Relaxed structures: P-3m1 Ag2F(10-10) on P-4m2 InGaP2(100) [zincblende (110)]

4 cells of Ag2F(10-10) on 3 of InGaP2(100), with [0001] along [001]; the film is strained by +0.6% and −0.1% in the plane and −0.1% along its normal. The learned potential PET-MAD placed the film on the substrate, for up to three pairs of terminations. DFT then relaxed up to 6 Å on each side of the interface, with the rest of the substrate held and the rest of the film rigid, and the same atoms of each slab alone.

The strained slab of P-3m1 Ag2F(10-10) alone (40 Ag and 20 F atoms), relaxed in r2SCAN+rVV10:
60
Lattice="0 5.7092 0 -11.954 0 0 0 0 25.6" pbc="T T F"
F -11.438 0.797 7.066
F -8.451 0.801 7.071
F -5.462 0.796 7.064
F -2.473 0.795 7.064
Ag -9.946 2.574 7.247
Ag -6.952 2.572 7.247
Ag -3.967 2.568 7.248
Ag -0.979 2.569 7.247
Ag -3.967 5.106 8.248
Ag -0.978 5.106 8.248
Ag -9.944 5.11 8.254
Ag -6.956 5.109 8.251
Ag -11.439 3.134 9.528
Ag -8.448 3.134 9.527
Ag -5.46 3.135 9.528
Ag -2.472 3.134 9.527
F -9.943 1.26 10.025
F -6.954 1.259 10.024
F -3.966 1.258 10.021
F -0.977 1.257 10.021
Ag -11.436 5.43 11.053
Ag -8.447 5.43 11.053
Ag -5.459 5.43 11.053
Ag -2.471 5.43 11.052
Ag -9.942 3.264 11.971
Ag -6.953 3.264 11.971
Ag -3.965 3.264 11.971
Ag -0.977 3.265 11.971
F -11.434 1.541 12.789
F -8.445 1.541 12.789
F -5.457 1.541 12.789
F -2.468 1.541 12.789
Ag -9.939 5.499 13.645
Ag -6.951 5.499 13.645
Ag -3.962 5.499 13.645
Ag -0.974 5.499 13.645
Ag -11.436 3.286 14.526
Ag -8.447 3.286 14.526
Ag -5.459 3.286 14.526
Ag -2.47 3.286 14.526
F -9.936 1.756 15.602
F -6.948 1.756 15.602
F -3.959 1.756 15.602
F -0.971 1.756 15.602
Ag -11.437 5.592 16.076
Ag -8.448 5.592 16.076
Ag -5.46 5.592 16.076
Ag -2.471 5.592 16.076
Ag -9.947 3.62 17.358
Ag -6.958 3.62 17.358
Ag -3.97 3.62 17.358
Ag -0.981 3.62 17.358
Ag -9.942 0.452 18.366
Ag -6.954 0.452 18.366
Ag -3.965 0.452 18.366
Ag -0.977 0.452 18.366
F -11.434 2.221 18.53
F -8.445 2.221 18.53
F -5.457 2.221 18.53
F -2.468 2.221 18.53

The interface (40 Ag, 20 F, 18 Ga, 18 In and 36 P atoms), relaxed in r2SCAN+rVV10:
132
Lattice="0 5.7092 0 -11.954 0 0 0 0 50.4" pbc="T T F"
P -9.967 3.951 7.469
P -5.983 3.951 7.469
P -1.998 3.951 7.469
In -7.976 5.305 8.036
In -3.991 5.305 8.036
In -0.006 5.305 8.036
P -7.969 1.534 9.608
P -3.984 1.534 9.608
P 0.001 1.534 9.608
Ga -9.96 2.845 9.579
Ga -5.975 2.845 9.579
Ga -1.99 2.845 9.579
P -9.962 4.134 11.608
P -5.978 4.134 11.608
P -1.993 4.134 11.608
In -7.968 5.697 11.641
In -3.984 5.697 11.641
In 0.001 5.697 11.641
P -7.969 1.548 13.61
P -3.985 1.548 13.61
P 0 1.548 13.61
Ga -9.962 2.855 13.61
Ga -5.977 2.855 13.61
Ga -1.992 2.855 13.61
In -7.969 0 15.602
In -3.985 0 15.602
In 0 0 15.602
P -9.962 4.161 15.602
P -5.977 4.161 15.602
P -1.992 4.161 15.602
P -7.969 1.548 17.594
P -3.985 1.548 17.594
P 0 1.548 17.594
Ga -9.962 2.855 17.594
Ga -5.977 2.855 17.594
Ga -1.992 2.855 17.594
In -7.969 0 19.587
In -3.985 0 19.587
In 0 0 19.587
P -9.962 4.161 19.587
P -5.977 4.161 19.587
P -1.992 4.161 19.587
P -7.969 1.548 21.579
P -3.985 1.548 21.579
P 0 1.548 21.579
Ga -9.962 2.855 21.579
Ga -5.977 2.855 21.579
Ga -1.992 2.855 21.579
In -7.969 0 23.571
In -3.985 0 23.571
In 0 0 23.571
P -9.962 4.161 23.571
P -5.977 4.161 23.571
P -1.992 4.161 23.571
Ga -9.95 2.85 25.541
Ga -5.99 2.849 25.541
Ga -1.993 2.838 25.531
P -11.949 1.545 25.577
P -7.97 1.53 25.592
P -3.991 1.545 25.577
P -9.951 4.181 27.503
P -5.99 4.18 27.503
P -1.994 4.163 27.489
In -3.987 5.702 27.586
In -0.001 5.704 27.587
In -7.97 0.046 27.665
Ga -1.994 2.711 29.325
Ga -10.021 2.79 29.395
Ga -5.923 2.791 29.398
P -3.966 1.459 29.652
P -0.022 1.46 29.655
P -7.972 1.573 29.708
F -10.359 3.991 30.796
F -5.585 3.993 30.796
F -1.993 3.822 30.886
Ag -9.459 0.484 31.51
Ag -6.484 0.486 31.507
Ag -3.608 5.62 31.502
Ag -0.376 5.596 31.507
F -7.967 4.323 32.246
Ag -3.488 2.37 32.637
Ag -0.456 2.366 32.588
Ag -9.519 2.786 32.985
Ag -6.406 2.791 32.981
F -3.532 4.402 33.629
F -0.461 4.353 33.706
Ag -10.891 0.573 33.945
Ag -7.965 0.61 33.926
Ag -5.048 0.584 33.945
Ag -1.968 0.484 33.965
F -9.523 4.514 34.703
F -6.396 4.514 34.706
Ag -1.981 2.869 35.334
Ag -11.036 2.873 35.491
Ag -7.959 2.874 35.534
Ag -4.876 2.88 35.487
Ag -9.451 0.721 36.412
Ag -6.468 0.723 36.413
Ag -3.467 0.716 36.388
Ag -0.495 0.713 36.396
F -10.946 4.688 37.201
F -7.957 4.688 37.201
F -4.969 4.688 37.201
F -1.98 4.688 37.201
Ag -9.452 2.937 38.057
Ag -6.463 2.937 38.057
Ag -3.475 2.937 38.057
Ag -0.486 2.937 38.057
Ag -10.948 0.724 38.938
Ag -7.96 0.724 38.938
Ag -4.971 0.724 38.938
Ag -1.983 0.724 38.938
F -9.448 4.903 40.014
F -6.46 4.903 40.014
F -3.471 4.903 40.014
F -0.483 4.903 40.014
Ag -10.949 3.03 40.488
Ag -7.961 3.03 40.488
Ag -4.972 3.03 40.488
Ag -1.984 3.03 40.488
Ag -9.459 1.057 41.77
Ag -6.471 1.057 41.77
Ag -3.482 1.057 41.77
Ag -0.494 1.057 41.77
Ag -9.455 3.599 42.778
Ag -6.466 3.599 42.778
Ag -3.478 3.599 42.778
Ag -0.489 3.599 42.778
F -10.946 5.368 42.943
F -7.957 5.368 42.943
F -4.969 5.368 42.943
F -1.98 5.368 42.943
